Relaxed point defects in SnGe4Si11 (F-43m)

Each is one defect in a periodic cell, named by the atoms that it adds and removes. Nearby atoms may have rearranged, and its site needn't be the most stable one. Unless it was free, the lattice is the bulk crystal's, which may come from another functional.

One Sn vacancy (Ge16Si44Sn3, charge -2, atomic moments summing to 1.1 μB), loosely relaxed in r2SCAN+rVV10:
63
Lattice="0 11.1028 0 -11.1028 0 0 0 0 11.1028" pbc="T T T"
Si -8.406 2.692 0.004
Si -2.701 2.699 0.023
Sn -5.554 5.546 0.019
Si 0 5.556 -0.001
Si -8.401 8.395 0.023
Si -2.66 8.444 0.011
Si -5.544 11.1 0.003
Ge -1.043 10.06 1.047
Ge -9.93 1.17 1.186
Si -4.138 1.373 1.399
Ge -7.044 4.054 1.45
Si -1.391 4.153 1.391
Si -9.73 6.961 1.399
Ge -4.045 7.053 1.413
Si -6.949 9.706 1.389
Si -0.024 2.701 2.704
Si -0.01 8.442 2.66
Si -8.399 11.073 2.704
Si -2.662 11.088 2.66
Si -5.518 2.767 2.766
Si -2.768 5.543 2.767
Si -8.33 5.582 2.764
Si -5.557 8.33 2.765
Ge -1.414 7.052 4.045
Ge -4.046 9.68 4.045
Ge -7.032 1.446 4.065
Si -1.401 1.372 4.137
Ge -9.652 4.07 4.064
Si -9.73 9.702 4.141
Si -4.157 4.166 4.157
Si -6.932 6.942 4.158
Si -2.766 2.766 5.519
Si -5.55 5.548 5.548
Si -8.332 8.335 5.517
Si -0.004 11.101 5.544
Si -8.342 2.76 5.58
Sn -0.02 5.546 5.554
Si -2.766 8.33 5.556
Sn -5.552 11.078 5.551
Si -6.942 4.157 6.942
Si -4.158 6.941 6.931
Si -1.39 9.706 6.947
Si -9.724 1.374 6.964
Ge -4.066 1.446 7.032
Ge -1.451 4.055 7.044
Ge -9.65 7.034 7.031
Ge -7.042 9.649 7.043
Si -5.581 2.759 8.342
Si -8.341 5.517 8.342
Si -2.765 5.583 8.332
Si -5.516 8.335 8.331
Si -0.003 2.694 8.404
Si -0.024 8.393 8.399
Si -8.405 11.096 8.404
Si -2.702 11.074 8.398
Si -6.965 1.373 9.725
Si -9.725 4.132 9.725
Ge -4.064 4.069 9.652
Ge -7.03 7.036 9.65
Si -1.4 6.962 9.731
Si -4.139 9.703 9.729
Ge -1.18 1.17 9.927
Ge -9.927 9.916 9.924

One Sn vacancy (Ge16Si44Sn3, charge -4), loosely relaxed in r2SCAN+rVV10:
63
Lattice="0 11.1028 0 -11.1028 0 0 0 0 11.1028" pbc="T T T"
Si -8.463 2.639 0.042
Si -0.004 5.556 -0.001
Si -5.544 11.098 0
Sn -5.547 5.544 0.055
Ge -0.884 10.211 0.891
Ge -9.999 1.11 1.24
Si -4.143 1.394 1.393
Ge -7.074 4.032 1.446
Si -1.391 4.145 1.389
Si -9.708 6.957 1.392
Ge -4.007 7.093 1.394
Si -6.953 9.709 1.389
Si -2.612 0.018 2.604
Si -11.082 8.489 2.607
Si -8.38 0 2.715
Si -11.1 2.727 2.722
Si -5.529 2.773 2.77
Si -8.33 5.576 2.773
Si -2.751 5.56 2.757
Si -5.539 8.35 2.757
Ge -1.377 7.08 4.019
Ge -4.012 9.717 4.017
Ge -7.016 1.434 4.091
Si -1.4 1.392 4.137
Ge -9.659 4.084 4.097
Si -4.156 4.18 4.146
Si -6.92 6.946 4.147
Si -9.708 9.701 4.138
Si -2.781 2.769 5.515
Si -5.555 5.546 5.549
Si -8.331 8.32 5.518
Si -2.752 8.342 5.537
Si -0.004 11.097 5.537
Si -8.349 2.745 5.597
Sn -0.03 5.55 5.572
Sn -5.55 11.06 5.564
Si -6.951 4.148 6.947
Si -4.153 6.948 6.914
Si -9.743 1.356 6.99
Ge -4.089 1.445 7.029
Ge -9.656 7.021 7.037
Si -1.39 9.711 6.952
Ge -1.46 4.036 7.054
Ge -7.067 9.643 7.057
Si -2.779 5.577 8.323
Si -5.524 8.322 8.323
Si -2.713 0.002 8.383
Si -0.053 2.645 8.446
Si -5.602 2.753 8.356
Si -8.347 5.498 8.353
Si -11.1 8.395 8.392
Si -8.456 11.048 8.451
Si -6.998 1.355 9.737
Si -9.746 4.103 9.735
Ge -4.088 4.08 9.664
Ge -7.011 7.001 9.663
Si -1.398 6.956 9.703
Si -4.145 9.703 9.703
Ge -1.216 1.1 9.992
Ge -9.983 9.874 10.005
Si -2.709 2.712 11.094
Si -8.374 8.378 11.095
Si -2.611 8.489 11.074

One Sn vacancy (Ge16Si44Sn3, charge -1, atomic moments summing to 0.5 μB), relaxed in r2SCAN+rVV10:
63
Lattice="0 11.1028 0 -11.1028 0 0 0 0 11.1028" pbc="T T T"
Sn -5.548 5.537 0.013
Si -0.002 5.555 0.001
Si -8.382 8.358 0.032
Si -2.677 8.408 0.017
Si -5.546 11.101 0.002
Si -2.711 2.724 0.059
Ge -9.972 1.288 1.097
Ge -1.072 9.977 1.058
Si -4.139 1.361 1.404
Si -1.415 4.193 1.411
Si -9.73 6.946 1.403
Ge -4.071 7.051 1.433
Si -6.954 9.706 1.382
Ge -7.037 4.058 1.455
Si -8.464 11.057 2.641
Si -0.064 2.72 2.701
Si -0.019 8.413 2.668
Si -2.657 11.074 2.654
Si -5.519 2.758 2.764
Si -8.331 5.575 2.769
Si -2.79 5.561 2.795
Si -5.569 8.339 2.781
Ge -7.061 1.438 4.028
Si -1.404 1.359 4.136
Ge -9.649 4.06 4.059
Ge -1.427 7.056 4.07
Si -9.749 9.702 4.129
Ge -4.049 9.688 4.054
Si -4.167 4.161 4.167
Si -6.936 6.941 4.161
Si -2.764 2.758 5.516
Sn -0.017 5.536 5.549
Si -8.332 8.343 5.506
Si -0.002 11.101 5.545
Si -8.339 2.746 5.571
Si -5.551 5.551 5.55
Si -2.776 8.34 5.572
Sn -5.557 11.083 5.556
Si -6.932 4.148 6.93
Si -4.159 6.942 6.935
Si -9.721 1.37 6.961
Ge -1.452 4.052 7.04
Ge -9.644 7.038 7.018
Ge -7.049 9.655 7.047
Si -1.379 9.71 6.959
Ge -4.025 1.436 7.061
Si -5.57 2.747 8.334
Si -8.319 5.529 8.316
Si -2.768 5.575 8.327
Si -5.51 8.343 8.327
Si -11.068 2.727 8.393
Si -0.032 8.365 8.392
Si -8.411 11.096 8.412
Si -2.644 11.057 8.466
Ge -4.061 4.063 9.645
Ge -7.014 7.034 9.64
Si -6.956 1.371 9.715
Si -9.706 4.176 9.703
Si -1.405 6.945 9.731
Si -4.133 9.7 9.746
Ge -9.902 9.844 9.919
Ge -1.105 1.276 9.999
Si -8.381 2.737 11.058

One Sn vacancy (Ge16Si44Sn3, charge -3, atomic moments summing to 0.6 μB), loosely relaxed in r2SCAN+rVV10:
63
Lattice="0 11.1028 0 -11.1028 0 0 0 0 11.1028" pbc="T T T"
Si -5.544 0 0.003
Si -2.729 2.73 0.003
Sn -5.547 5.546 0.022
Si -11.101 5.557 0.002
Ge -0.967 10.129 0.935
Ge -9.947 1.163 1.171
Si -4.149 1.394 1.397
Si -1.406 4.163 1.385
Si -9.705 6.951 1.396
Ge -4.026 7.075 1.404
Si -6.94 9.693 1.383
Ge -7.051 4.051 1.454
Si -2.637 0.011 2.626
Si -11.088 8.463 2.625
Si -0.038 2.701 2.688
Si -8.404 11.064 2.684
Si -5.528 2.77 2.775
Si -8.331 5.574 2.777
Si -2.763 5.56 2.77
Si -5.542 8.338 2.769
Ge -1.395 7.078 4.032
Ge -4.017 9.701 4.031
Ge -7.045 1.437 4.062
Si -1.403 1.38 4.143
Ge -9.659 4.052 4.064
Si -9.721 9.699 4.142
Si -4.159 4.179 4.156
Si -6.922 6.943 4.156
Si -2.776 2.774 5.52
Sn -0.03 5.534 5.547
Si -8.326 8.326 5.52
Sn -5.562 11.063 5.547
Si -0.002 11.098 5.547
Si -8.358 2.738 5.59
Si -5.553 5.548 5.553
Si -2.75 8.346 5.56
Si -6.951 4.147 6.934
Si -4.152 6.949 6.921
Si -9.741 1.357 6.995
Ge -4.075 1.44 7.027
Ge -9.659 7.024 7.026
Si -1.381 9.718 6.971
Ge -1.449 4.042 7.059
Ge -7.06 9.653 7.062
Si -5.593 2.754 8.333
Si -8.343 5.506 8.331
Si -2.776 5.582 8.325
Si -5.518 8.324 8.325
Si -2.694 0.003 8.413
Si -0.039 2.66 8.449
Si -11.095 8.401 8.409
Si -8.445 11.057 8.454
Ge -4.087 4.077 9.648
Ge -7.015 7.006 9.649
Si -6.974 1.362 9.721
Si -9.736 4.129 9.72
Si -1.388 6.956 9.71
Si -4.143 9.713 9.712
Ge -1.201 1.155 10.036
Ge -9.949 9.888 10.038
Si -8.413 2.689 11.099
Si -8.365 8.364 11.102
Si -2.637 8.462 11.08

One Ge vacancy (Ge15Si44Sn4, charge -2), loosely relaxed in r2SCAN+rVV10:
63
Lattice="0 11.1028 0 -11.1028 0 0 0 0 11.1028" pbc="T T T"
Sn -5.577 5.53 0.02
Sn -10.244 0.86 0.816
Ge -1.176 9.927 1.211
Si -4.177 1.373 1.372
Ge -7.104 4 1.403
Si -1.456 4.173 1.384
Si -9.731 6.926 1.371
Ge -4.065 7.044 1.427
Si -6.929 9.647 1.378
Si -0.139 2.646 2.631
Si -8.453 10.959 2.635
Si -5.573 2.741 2.74
Si -8.365 5.53 2.739
Si -0.008 8.362 2.7
Si -2.739 11.097 2.7
Si -2.807 5.539 2.778
Si -5.567 8.302 2.781
Ge -7.105 1.395 3.995
Ge -9.715 4.001 3.994
Si -1.439 1.369 4.146
Si -4.208 4.145 4.138
Si -6.959 6.893 4.136
Ge -1.452 7.027 4.072
Si -9.737 9.661 4.148
Ge -4.075 9.654 4.073
Si -8.383 2.726 5.522
Si -2.807 2.762 5.505
Si -5.575 5.528 5.537
Sn -0.005 5.532 5.534
Si -8.339 8.295 5.504
Sn -5.575 11.098 5.53
Si -0.017 11.088 5.528
Si -2.769 8.335 5.589
Si -9.745 1.358 6.941
Si -6.978 4.122 6.89
Si -4.171 6.929 6.919
Ge -4.064 1.442 7.039
Ge -1.478 4.069 7
Ge -9.661 7.043 7.04
Ge -7.033 9.624 6.999
Si -1.381 9.723 6.975
Si -0.024 2.729 8.348
Si -5.596 2.761 8.3
Si -8.341 5.507 8.297
Si -2.781 5.587 8.316
Si -5.515 8.319 8.314
Si -8.374 11.078 8.348
Si -0.005 8.43 8.436
Si -2.676 11.097 8.436
Ge -4.117 4.094 9.621
Ge -7.013 6.988 9.619
Si -6.953 1.367 9.665
Si -9.735 4.151 9.664
Si -1.39 6.954 9.715
Si -4.148 9.71 9.715
Ge -1.213 1.34 9.948
Ge -9.765 9.894 9.948
Si -8.439 2.665 10.994
Si -2.786 2.763 11.098
Si -0.016 5.531 11.089
Si -8.344 8.318 11.095
Si -2.686 8.415 11.085
Si -5.569 11.088 11.087

One Ge vacancy (Ge15Si44Sn4, charge -1, atomic moments summing to 0.5 μB), loosely relaxed in r2SCAN+rVV10:
63
Lattice="0 11.1028 0 -11.1028 0 0 0 0 11.1028" pbc="T T T"
Si -2.775 2.747 0.019
Sn -5.578 5.528 0.022
Si -8.358 8.329 0.018
Sn -10.245 0.859 0.842
Ge -1.181 9.922 1.241
Si -4.18 1.363 1.378
Ge -7.103 4 1.407
Si -1.443 4.17 1.377
Si -9.74 6.923 1.378
Ge -4.063 7.042 1.421
Si -6.934 9.66 1.377
Si -5.567 2.744 2.74
Si -0.143 2.657 2.66
Si -8.358 5.537 2.741
Si -0.013 8.354 2.71
Si -8.447 10.96 2.66
Si -2.749 11.09 2.711
Si -2.809 5.529 2.775
Si -5.575 8.296 2.775
Ge -7.101 1.405 3.994
Ge -9.699 4.003 3.994
Si -4.207 4.145 4.139
Si -6.958 6.896 4.14
Ge -1.464 7.018 4.069
Ge -4.086 9.641 4.07
Si -1.444 1.357 4.153
Si -9.747 9.66 4.153
Si -8.368 2.736 5.529
Si -2.805 2.763 5.505
Si -5.575 5.528 5.537
Sn -0.013 5.529 5.53
Si -8.34 8.298 5.505
Sn -5.575 11.092 5.531
Si -0.017 11.087 5.531
Si -2.78 8.325 5.585
Si -9.737 1.366 6.926
Si -6.971 4.133 6.898
Si -4.179 6.925 6.919
Ge -4.067 1.445 7.031
Ge -1.485 4.071 7.003
Ge -9.659 7.036 7.03
Ge -7.032 9.618 7.003
Si -1.389 9.714 6.957
Si -8.356 0.007 8.33
Si -11.096 2.748 8.33
Si -5.591 2.764 8.303
Si -8.34 5.512 8.302
Si -2.783 5.591 8.32
Si -5.512 8.321 8.321
Si -0.028 8.414 8.419
Si -2.688 11.076 8.419
Ge -4.103 4.085 9.621
Ge -7.02 7.002 9.619
Si -6.947 1.379 9.672
Si -9.725 4.156 9.673
Si -1.395 6.953 9.722
Si -4.15 9.709 9.722
Ge -1.221 1.352 9.877
Ge -9.753 9.883 9.876
Si -8.44 2.662 11.002
Si -0.013 5.534 11.086
Si -2.683 8.42 11.09
Si -5.57 11.09 11.086

One Si vacancy (Ge16Si43Sn4, charge -2), loosely relaxed in r2SCAN+rVV10:
63
Lattice="0 11.1028 0 -11.1028 0 0 0 0 11.1028" pbc="T T T"
Si -2.76 2.822 0.042
Si -8.28 8.345 0.043
Ge -4.145 6.961 1.299
Si -4.133 1.394 1.395
Si -1.365 4.208 1.407
Si -9.709 6.972 1.394
Si -6.894 9.74 1.409
Ge -1.418 9.689 1.402
Ge -9.634 1.471 1.453
Ge -6.997 4.109 1.482
Si -2.808 5.598 2.733
Si -5.505 8.297 2.737
Si -2.753 0.001 2.784
Si -5.481 2.79 2.785
Si -0.023 2.79 2.789
Si -8.315 5.623 2.786
Si -11.1 8.356 2.778
Si -8.315 11.083 2.789
Ge -6.923 1.409 4.107
Ge -9.696 4.18 4.108
Ge -1.814 7.36 4.071
Ge -3.741 9.281 4.086
Si -1.363 1.371 4.182
Si -4.149 4.209 4.166
Si -6.896 6.955 4.166
Si -9.734 9.744 4.182
Si -2.746 2.803 5.505
Sn -0.218 5.766 5.471
Si -8.302 8.359 5.503
Sn -5.339 10.887 5.473
Si -8.302 2.801 5.6
Si -5.48 5.625 5.591
Si -0.036 11.071 5.635
Si -3.95 7.159 6.75
Si -9.702 1.404 6.92
Ge -4.056 1.413 6.95
Si -6.9 4.206 6.907
Ge -9.693 7.05 6.949
Si -1.505 9.601 6.884
Ge -1.453 4.154 7.004
Ge -6.953 9.653 7.004
Si -8.274 0.072 8.305
Si -11.035 2.832 8.304
Si -5.544 2.765 8.265
Si -8.342 5.563 8.264
Si -2.794 5.686 8.266
Si -5.422 8.313 8.267
Si -0.012 8.409 8.314
Si -2.697 11.094 8.314
Ge -1.437 1.53 9.632
Ge -4.04 4.099 9.567
Ge -7.006 7.065 9.567
Ge -9.574 9.667 9.633
Si -6.901 1.425 9.708
Si -9.682 4.206 9.707
Si -1.35 6.968 9.688
Si -4.138 9.755 9.689
Sn -11.066 0.038 11.043
Sn -5.615 5.49 10.971
Si -2.754 8.351 11.036
Si -5.524 0.023 11.096
Si -8.306 2.801 11.078
Si -11.083 5.582 11.096

One Si vacancy (Ge16Si43Sn4, charge -4), loosely relaxed in r2SCAN+rVV10:
63
Lattice="0 11.1028 0 -11.1028 0 0 0 0 11.1028" pbc="T T T"
Si -2.775 2.769 0.034
Si -8.336 8.331 0.034
Si -2.811 8.295 0.011
Sn -0.016 11.089 0.018
Si -4.179 1.371 1.392
Ge -9.634 1.472 1.429
Si -1.419 4.173 1.418
Si -9.734 6.926 1.393
Si -6.933 9.687 1.417
Ge -7.019 4.087 1.483
Ge -4.134 6.972 1.529
Ge -1.479 9.626 1.481
Si -5.492 2.778 2.804
Si -0.036 2.769 2.775
Si -8.327 5.614 2.805
Si -0.007 8.294 2.81
Si -8.336 11.07 2.775
Si -2.812 11.098 2.81
Si -2.882 5.426 2.884
Si -5.68 8.223 2.884
Ge -7.031 1.474 4.097
Ge -9.632 4.074 4.097
Ge -1.527 6.973 4.133
Ge -4.132 9.578 4.133
Si -1.393 1.368 4.179
Si -9.736 9.712 4.178
Si -4.368 4.196 4.369
Si -6.909 6.736 4.369
Si -2.803 2.777 5.491
Si -8.328 8.302 5.493
Si -11.094 0.011 5.578
Sn -5.562 0.006 5.561
Si -8.15 2.955 5.622
Sn -11.098 5.543 5.561
Si -2.882 8.223 5.68
Si -6.375 4.729 6.375
Si -9.637 1.469 6.868
Si -4.368 6.737 6.91
Si -1.417 9.689 6.933
Ge -4.098 1.473 7.029
Ge -1.482 4.086 7.018
Ge -9.633 7.008 7.031
Ge -7.019 9.623 7.018
Si -5.623 2.954 8.149
Si -8.152 5.483 8.15
Si -8.305 0.083 8.306
Si -11.023 2.801 8.306
Si -2.802 5.613 8.328
Si -5.493 8.302 8.328
Si -0.035 8.331 8.337
Si -2.775 11.071 8.336
Si -6.866 1.468 9.638
Ge -1.427 1.471 9.633
Ge -4.098 4.074 9.63
Si -9.637 4.239 9.639
Ge -7.031 7.007 9.631
Ge -9.634 9.679 9.633
Si -1.394 6.928 9.736
Si -4.177 9.711 9.736
Si -8.305 2.8 11.025
Si -5.577 0.01 11.095
Si -11.096 5.529 11.095
Sn -5.562 5.543 11.098

One interstitial Sn atom (Ge16Si44Sn5, charge +2), relaxed in r2SCAN+rVV10:
65
Lattice="0 11.1028 0 -11.1028 0 0 0 0 11.1028" pbc="T T T"
Si -5.52 0.006 0.04
Sn -5.568 5.525 0.039
Si -11.097 5.582 0.038
Si -2.814 8.29 0.004
Si -2.765 2.808 0.072
Si -8.297 8.338 0.077
Sn -0.257 10.827 0.125
Si -4.151 1.402 1.413
Si -1.408 4.218 1.42
Si -9.706 6.953 1.414
Si -6.879 9.691 1.422
Ge -4.116 6.974 1.491
Sn -9.654 1.439 1.556
Ge -6.975 4.131 1.597
Ge -1.635 9.473 1.706
Si -5.488 2.77 2.832
Si -2.784 5.54 2.817
Si -8.335 5.618 2.831
Si -5.557 8.308 2.81
Si -2.823 0.071 2.865
Si -0.135 2.873 2.878
Si -11.036 8.284 2.866
Si -8.213 10.966 2.889
Ge -6.966 1.448 4.149
Ge -9.654 4.123 4.132
Si -1.405 1.4 4.226
Si -4.161 4.173 4.204
Si -6.93 6.942 4.203
Ge -1.455 6.985 4.161
Ge -4.113 9.638 4.153
Si -9.7 9.698 4.226
Si -11.097 0.004 5.562
Si -8.298 2.806 5.576
Si -2.804 2.775 5.55
Sn -0.008 5.531 5.628
Si -5.541 5.563 5.581
Si -8.325 8.298 5.551
Si -2.767 8.333 5.616
Sn -5.557 11.084 5.632
Si -9.694 1.408 6.891
Ge -4.083 1.451 7.04
Ge -1.557 4.124 7.04
Si -6.924 4.179 6.959
Si -4.158 6.945 6.97
Ge -9.644 7.008 7.035
Ge -6.98 9.549 7.041
Si -1.375 9.724 6.954
Si -8.247 0.027 8.28
Si -5.538 2.801 8.323
Si -11.079 2.856 8.279
Si -8.294 5.565 8.332
Si -0.029 8.326 8.328
Si -2.766 11.069 8.336
Si -2.79 5.627 8.381
Si -5.478 8.312 8.38
Ge -9.624 9.617 9.65
Si -6.845 1.41 9.72
Ge -1.476 1.472 9.661
Ge -4.087 4.106 9.676
Si -9.692 4.256 9.721
Ge -6.99 7.018 9.689
Ge -9.778 1.328 9.839
Si -1.372 6.961 9.757
Si -4.144 9.73 9.757
Si -8.189 2.912 11.069

One interstitial Sn atom (Ge16Si44Sn5, charge +4), relaxed in r2SCAN+rVV10:
65
Lattice="0 11.1028 0 -11.1028 0 0 0 0 11.1028" pbc="T T T"
Si -11.067 5.544 0.004
Si -5.539 11.093 0.01
Si -2.766 2.828 0.128
Si -8.286 8.31 0.078
Sn -0.81 0.996 0.939
Si -4.185 1.38 1.411
Si -9.691 6.921 1.385
Si -6.888 9.701 1.403
Ge -7.005 4.089 1.484
Si -1.3 4.207 1.469
Ge -4.123 6.954 1.46
Ge -9.453 1.621 1.605
Ge -1.585 9.532 1.572
Si -5.487 2.811 2.785
Si -2.768 5.525 2.78
Si -8.278 5.621 2.789
Si -10.988 8.35 2.756
Si -5.535 8.325 2.777
Si -8.289 11.026 2.791
Si -2.818 0.072 2.874
Si -11.022 2.905 2.953
Ge -1.467 7.085 4.02
Ge -7.02 1.527 4.057
Ge -4.118 9.644 4.144
Si -1.336 1.416 4.214
Ge -9.515 4.205 4.225
Si -4.131 4.177 4.186
Si -6.873 6.947 4.156
Si -9.689 9.72 4.184
Sn -5.614 0.017 5.545
Si -2.74 2.782 5.526
Sn -0.098 5.583 5.521
Si -8.278 8.312 5.483
Si -5.523 5.546 5.557
Si -2.768 8.324 5.58
Si -11.069 11.1 5.558
Si -8.263 2.796 5.652
Si -9.678 1.373 6.924
Ge -9.513 6.877 6.899
Si -4.132 6.917 6.926
Si -1.301 9.637 6.898
Ge -4.094 1.459 6.952
Si -6.817 4.122 6.982
Ge -1.44 4.075 7.023
Ge -7.006 9.618 7.016
Si -11.022 8.147 8.198
Si -8.28 0.075 8.318
Si -10.965 2.824 8.281
Si -8.263 5.452 8.309
Si -2.74 5.573 8.317
Si -5.486 8.32 8.293
Si -2.775 10.984 8.268
Si -5.492 2.732 8.372
Ge -1.531 1.633 9.466
Ge -9.453 9.498 9.485
Ge -4.083 4.142 9.646
Ge -7.015 7.044 9.575
Si -6.885 1.373 9.729
Si -9.677 4.179 9.733
Si -1.337 6.884 9.687
Si -4.184 9.692 9.725
Sn -0.83 10.141 10.087
Si -8.278 2.786 11.028
Si -2.819 8.223 11.034
Sn -5.61 5.551 11.081

One interstitial Sn atom (Ge16Si44Sn5, charge -2), relaxed in r2SCAN+rVV10:
65
Lattice="0 11.1028 0 -11.1028 0 0 0 0 11.1028" pbc="T T T"
Si -2.715 2.766 0.006
Si -8.296 8.343 0
Sn -5.775 5.333 0.142
Sn -0.024 11.056 0.076
Si -4.028 1.284 1.337
Si -1.339 4.184 1.348
Ge -4.117 6.943 1.349
Si -9.757 6.968 1.286
Ge -9.556 1.463 1.376
Si -6.891 9.697 1.384
Ge -8.738 4.405 1.455
Ge -1.462 9.566 1.54
Si -11.027 2.832 2.716
Sn -6.524 4.641 2.702
Si -2.752 5.521 2.735
Si -5.498 8.319 2.75
Si -8.266 11.087 2.746
Si -2.702 0.022 2.787
Si -10.991 8.291 2.796
Si -5.194 2.541 2.884
Si -8.928 6.431 3.445
Ge -6.912 1.411 4.102
Si -1.283 1.409 4.142
Ge -1.443 7.001 4.089
Ge -4.073 9.672 4.111
Si -4.004 4.109 4.228
Ge -9.665 4.194 4.167
Si -9.66 9.718 4.152
Si -6.777 6.969 4.252
Si -11.017 0.026 5.51
Si -2.658 2.74 5.54
Si -8.217 2.836 5.517
Si -8.291 8.331 5.492
Si -5.406 5.549 5.57
Si -2.742 8.337 5.581
Sn -5.59 11.005 5.641
Sn -0.128 5.527 5.684
Si -9.636 1.413 6.886
Si -6.851 4.187 6.924
Si -1.317 9.735 6.905
Ge -4.047 1.416 6.963
Si -4.105 6.936 6.992
Ge -9.634 7.017 6.984
Ge -1.529 4.03 7.142
Ge -7.041 9.554 7.122
Si -8.284 0.049 8.335
Si -11.038 2.739 8.28
Si -5.509 2.756 8.286
Si -8.304 5.52 8.279
Si -11.092 8.339 8.32
Si -2.73 11.055 8.311
Si -2.81 5.595 8.418
Si -5.473 8.277 8.385
Ge -1.394 1.424 9.639
Si -9.72 4.113 9.601
Si -6.854 1.345 9.659
Ge -4.148 4.083 9.723
Ge -6.985 6.942 9.679
Si -1.377 6.945 9.7
Ge -9.643 9.686 9.653
Si -4.116 9.69 9.713
Si -8.255 2.774 10.874
Si -11.069 5.542 11.011
Si -2.744 8.316 11.071
Si -5.494 11.073 11.083

One interstitial Sn atom (Ge16Si44Sn5, charge -4), loosely relaxed in r2SCAN+rVV10:
65
Lattice="0 11.1028 0 -11.1028 0 0 0 0 11.1028" pbc="T T T"
Sn -5.58 5.523 0.026
Si -8.319 8.334 0.016
Sn -0.026 11.075 0.026
Si -4.348 1.195 1.222
Si -1.308 4.242 1.303
Ge -9.618 1.425 1.443
Si -9.696 6.956 1.408
Ge -4.123 7.032 1.441
Si -6.949 9.702 1.362
Ge -7.064 4.066 1.481
Ge -1.482 9.587 1.479
Si -2.763 0.014 2.759
Sn -2.827 2.708 2.823
Si -11.057 2.77 2.776
Si -5.532 2.787 2.764
Si -8.313 5.616 2.79
Si -2.78 5.591 2.773
Si -11.036 8.337 2.789
Si -5.592 8.366 2.752
Si -8.284 11.057 2.753
Ge -6.998 1.453 4.093
Ge -9.623 4.107 4.121
Ge -1.444 7.026 4.118
Ge -4.094 9.653 4.092
Si -6.957 6.978 4.162
Si -9.671 9.692 4.163
Si -1.219 1.206 4.346
Si -4.343 4.324 4.333
Si -2.763 2.786 5.529
Si -8.311 8.338 5.494
Si -8.286 2.795 5.589
Sn -0.029 5.521 5.581
Si -5.643 5.716 5.646
Si -2.753 8.365 5.588
Sn -5.568 11.082 5.566
Si -10.93 11.003 5.65
Si -6.948 4.183 6.945
Si -1.366 9.703 6.945
Si -9.67 1.387 6.957
Ge -4.095 1.454 6.995
Ge -9.641 7.011 6.998
Si -4.162 6.982 6.956
Ge -7.036 9.616 7.033
Ge -1.486 4.065 7.065
Si -8.311 0.054 8.309
Si -11.035 2.758 8.311
Si -5.592 2.794 8.283
Si -8.317 5.528 8.315
Si -2.792 5.619 8.313
Si -5.495 8.341 8.309
Si -0.02 8.335 8.316
Si -2.755 11.061 8.283
Ge -1.443 1.426 9.618
Ge -4.125 4.106 9.618
Ge -6.998 7.012 9.638
Ge -9.641 9.655 9.638
Si -6.96 1.386 9.668
Si -9.695 4.138 9.694
Si -1.413 6.959 9.695
Si -4.164 9.695 9.669
Si -5.654 11.002 10.927
Si -8.314 2.758 11.033
Si -11.042 5.611 11.039
Si -2.793 8.34 11.033
Si -2.782 2.767 11.055

One interstitial Sn atom (Ge16Si44Sn5, charge +1, atomic moments summing to 0.3 μB), loosely relaxed in r2SCAN+rVV10:
65
Lattice="0 11.1028 0 -11.1028 0 0 0 0 11.1028" pbc="T T T"
Si -5.509 0.014 0.033
Si -11.088 5.593 0.033
Si -2.761 2.811 0.072
Sn -5.586 5.509 0.061
Si -8.289 8.338 0.075
Sn -0.271 10.819 0.155
Si -4.14 1.405 1.424
Si -1.405 4.221 1.413
Si -9.698 6.961 1.425
Si -6.878 9.695 1.414
Sn -9.649 1.447 1.544
Ge -4.117 6.98 1.483
Ge -6.995 4.107 1.619
Ge -1.665 9.439 1.723
Si -5.476 2.76 2.839
Si -2.78 5.545 2.808
Si -8.342 5.626 2.838
Si -5.554 8.317 2.805
Si -2.819 0.077 2.871
Si -0.132 2.881 2.874
Si -11.026 8.284 2.872
Si -8.214 10.97 2.88
Ge -9.657 4.126 4.142
Ge -6.967 1.443 4.15
Si -1.402 1.401 4.216
Si -4.156 4.173 4.194
Si -6.929 6.946 4.194
Ge -1.453 6.983 4.159
Ge -4.116 9.644 4.155
Si -9.7 9.7 4.217
Si -2.799 2.777 5.537
Si -8.326 8.302 5.538
Si -11.09 0.012 5.561
Si -8.299 2.801 5.577
Sn -0.015 5.528 5.64
Si -5.532 5.57 5.571
Si -2.766 8.334 5.612
Sn -5.565 11.08 5.644
Si -9.69 1.412 6.912
Ge -4.08 1.457 7.036
Si -6.92 4.181 6.951
Si -4.157 6.945 6.977
Ge -9.642 7.015 7.035
Si -1.375 9.724 6.951
Ge -1.568 4.12 7.051
Ge -6.984 9.535 7.052
Si -8.238 0.019 8.291
Si -5.539 2.807 8.322
Si -11.085 2.865 8.29
Si -8.29 5.562 8.325
Si -0.032 8.334 8.328
Si -2.763 11.066 8.331
Si -2.793 5.626 8.389
Si -5.477 8.309 8.389
Si -6.846 1.409 9.711
Ge -1.472 1.459 9.669
Ge -4.096 4.108 9.685
Si -9.692 4.255 9.711
Ge -6.989 7.005 9.69
Si -1.376 6.957 9.745
Ge -9.636 9.622 9.666
Si -4.146 9.725 9.745
Ge -9.778 1.325 9.821
Si -8.182 2.92 11.046
Si -2.816 8.286 11.08
